Relaxed structures from a DFT study of V on Ta's site in Ta (Im-3m)

They can include metastable forms and reference structures, such as a clean host or a free molecule. Learned potentials proposed many of the starting structures, and made any amorphous part.

A periodic cell (Ta215V, net moment 1.5 μB), relaxed in r2SCAN:
216
Lattice="-9.9163 9.9163 9.9163 9.9163 -9.9163 9.9163 9.9163 9.9163 -9.9163" pbc="T T T"
Ta 8.286 8.286 -8.286
Ta 6.616 6.616 -6.616
Ta 9.916 6.617 -6.617
Ta 6.617 9.916 -6.617
Ta 4.958 4.958 -4.958
Ta 8.264 4.961 -4.961
Ta 11.568 4.961 -4.961
Ta 4.961 8.264 -4.961
Ta 8.264 8.264 -4.963
Ta 4.961 11.568 -4.961
Ta 3.3 3.3 -3.3
Ta 6.609 3.305 -3.305
Ta 9.916 3.307 -3.307
Ta 13.224 3.305 -3.305
Ta 3.305 6.609 -3.305
Ta 6.611 6.611 -3.308
Ta 9.916 6.613 -3.308
Ta 3.307 9.916 -3.307
Ta 6.613 9.916 -3.308
Ta 3.305 13.224 -3.305
Ta 4.954 1.652 -1.652
Ta 8.265 1.654 -1.654
Ta 11.568 1.654 -1.654
Ta 14.879 1.652 -1.652
Ta 1.652 4.954 -1.652
Ta 4.955 4.955 -1.652
Ta 8.263 4.958 -1.654
Ta 11.57 4.958 -1.654
Ta 1.654 8.265 -1.654
Ta 4.958 8.263 -1.654
Ta 8.263 8.263 -1.652
Ta 1.654 11.568 -1.654
Ta 4.958 11.57 -1.654
Ta 1.652 14.879 -1.652
Ta 1.631 1.631 -1.631
V 0 0 0
Ta 3.307 0 0
Ta 6.614 0 0
Ta 9.916 0 0
Ta 13.218 0 0
Ta 16.526 0 0
Ta 0 3.307 0
Ta 3.299 3.299 0
Ta 6.609 3.304 0
Ta 9.916 3.307 0
Ta 13.224 3.304 0
Ta 0 6.614 0
Ta 3.304 6.609 0
Ta 6.61 6.61 0
Ta 9.916 6.61 0
Ta 0 9.916 0
Ta 3.307 9.916 0
Ta 6.61 9.916 0
Ta 0 13.218 0
Ta 3.304 13.224 0
Ta 0 16.526 0
Ta 1.631 -1.631 1.631
Ta -1.631 1.631 1.631
Ta 1.631 1.631 1.631
Ta 4.954 -1.652 1.652
Ta 8.265 -1.654 1.654
Ta 11.568 -1.654 1.654
Ta 14.879 -1.652 1.652
Ta 4.954 1.652 1.652
Ta 8.265 1.654 1.654
Ta 11.568 1.654 1.654
Ta 14.879 1.652 1.652
Ta -1.652 4.954 1.652
Ta 1.652 4.954 1.652
Ta 4.955 4.955 1.652
Ta 8.263 4.958 1.654
Ta 11.57 4.958 1.654
Ta -1.654 8.265 1.654
Ta 1.654 8.265 1.654
Ta 4.958 8.263 1.654
Ta 8.263 8.263 1.652
Ta -1.654 11.568 1.654
Ta 1.654 11.568 1.654
Ta 4.958 11.57 1.654
Ta -1.652 14.879 1.652
Ta 1.652 14.879 1.652
Ta 3.3 -3.3 3.3
Ta 6.609 -3.305 3.305
Ta 9.916 -3.307 3.307
Ta 13.224 -3.305 3.305
Ta 0 0 3.307
Ta 3.299 0 3.299
Ta 6.609 0 3.304
Ta 9.916 0 3.307
Ta 13.224 0 3.304
Ta -3.3 3.3 3.3
Ta 0 3.299 3.299
Ta 3.3 3.3 3.3
Ta 6.609 3.305 3.305
Ta 9.916 3.307 3.307
Ta 13.224 3.305 3.305
Ta -3.305 6.609 3.305
Ta 0 6.609 3.304
Ta 3.305 6.609 3.305
Ta 6.611 6.611 3.308
Ta 9.916 6.613 3.308
Ta -3.307 9.916 3.307
Ta 0 9.916 3.307
Ta 3.307 9.916 3.307
Ta 6.613 9.916 3.308
Ta -3.305 13.224 3.305
Ta 0 13.224 3.304
Ta 3.305 13.224 3.305
Ta 4.958 -4.958 4.958
Ta 8.264 -4.961 4.961
Ta 11.568 -4.961 4.961
Ta 1.652 -1.652 4.954
Ta 4.955 -1.652 4.955
Ta 8.263 -1.654 4.958
Ta 11.57 -1.654 4.958
Ta -1.652 1.652 4.954
Ta 1.652 1.652 4.954
Ta 4.955 1.652 4.955
Ta 8.263 1.654 4.958
Ta 11.57 1.654 4.958
Ta -4.958 4.958 4.958
Ta -1.652 4.955 4.955
Ta 1.652 4.955 4.955
Ta 4.958 4.958 4.958
Ta 8.264 4.961 4.961
Ta 11.568 4.961 4.961
Ta -4.961 8.264 4.961
Ta -1.654 8.263 4.958
Ta 1.654 8.263 4.958
Ta 4.961 8.264 4.961
Ta 8.264 8.264 4.963
Ta -4.961 11.568 4.961
Ta -1.654 11.57 4.958
Ta 1.654 11.57 4.958
Ta 4.961 11.568 4.961
Ta 6.616 -6.616 6.616
Ta 9.916 -6.617 6.617
Ta 3.305 -3.305 6.609
Ta 6.611 -3.308 6.611
Ta 9.916 -3.308 6.613
Ta 0 0 6.614
Ta 3.304 0 6.609
Ta 6.61 0 6.61
Ta 9.916 0 6.61
Ta -3.305 3.305 6.609
Ta 0 3.304 6.609
Ta 3.305 3.305 6.609
Ta 6.611 3.308 6.611
Ta 9.916 3.308 6.613
Ta -6.616 6.616 6.616
Ta -3.308 6.611 6.611
Ta 0 6.61 6.61
Ta 3.308 6.611 6.611
Ta 6.616 6.616 6.616
Ta 9.916 6.617 6.617
Ta -6.617 9.916 6.617
Ta -3.308 9.916 6.613
Ta 0 9.916 6.61
Ta 3.308 9.916 6.613
Ta 6.617 9.916 6.617
Ta 8.286 -8.286 8.286
Ta 4.961 -4.961 8.264
Ta 8.264 -4.963 8.264
Ta 1.654 -1.654 8.265
Ta 4.958 -1.654 8.263
Ta 8.263 -1.652 8.263
Ta -1.654 1.654 8.265
Ta 1.654 1.654 8.265
Ta 4.958 1.654 8.263
Ta 8.263 1.652 8.263
Ta -4.961 4.961 8.264
Ta -1.654 4.958 8.263
Ta 1.654 4.958 8.263
Ta 4.961 4.961 8.264
Ta 8.264 4.963 8.264
Ta -8.286 8.286 8.286
Ta -4.963 8.264 8.264
Ta -1.652 8.263 8.263
Ta 1.652 8.263 8.263
Ta 4.963 8.264 8.264
Ta 8.286 8.286 8.286
Ta 6.617 -6.617 9.916
Ta 3.307 -3.307 9.916
Ta 6.613 -3.308 9.916
Ta 0 0 9.916
Ta 3.307 0 9.916
Ta 6.61 0 9.916
Ta -3.307 3.307 9.916
Ta 0 3.307 9.916
Ta 3.307 3.307 9.916
Ta 6.613 3.308 9.916
Ta -6.617 6.617 9.916
Ta -3.308 6.613 9.916
Ta 0 6.61 9.916
Ta 3.308 6.613 9.916
Ta 6.617 6.617 9.916
Ta 4.961 -4.961 11.568
Ta 1.654 -1.654 11.568
Ta 4.958 -1.654 11.57
Ta -1.654 1.654 11.568
Ta 1.654 1.654 11.568
Ta 4.958 1.654 11.57
Ta -4.961 4.961 11.568
Ta -1.654 4.958 11.57
Ta 1.654 4.958 11.57
Ta 4.961 4.961 11.568
Ta 3.305 -3.305 13.224
Ta 0 0 13.218
Ta 3.304 0 13.224
Ta -3.305 3.305 13.224
Ta 0 3.304 13.224
Ta 3.305 3.305 13.224
Ta 1.652 -1.652 14.879
Ta -1.652 1.652 14.879
Ta 1.652 1.652 14.879
Ta 0 0 16.526
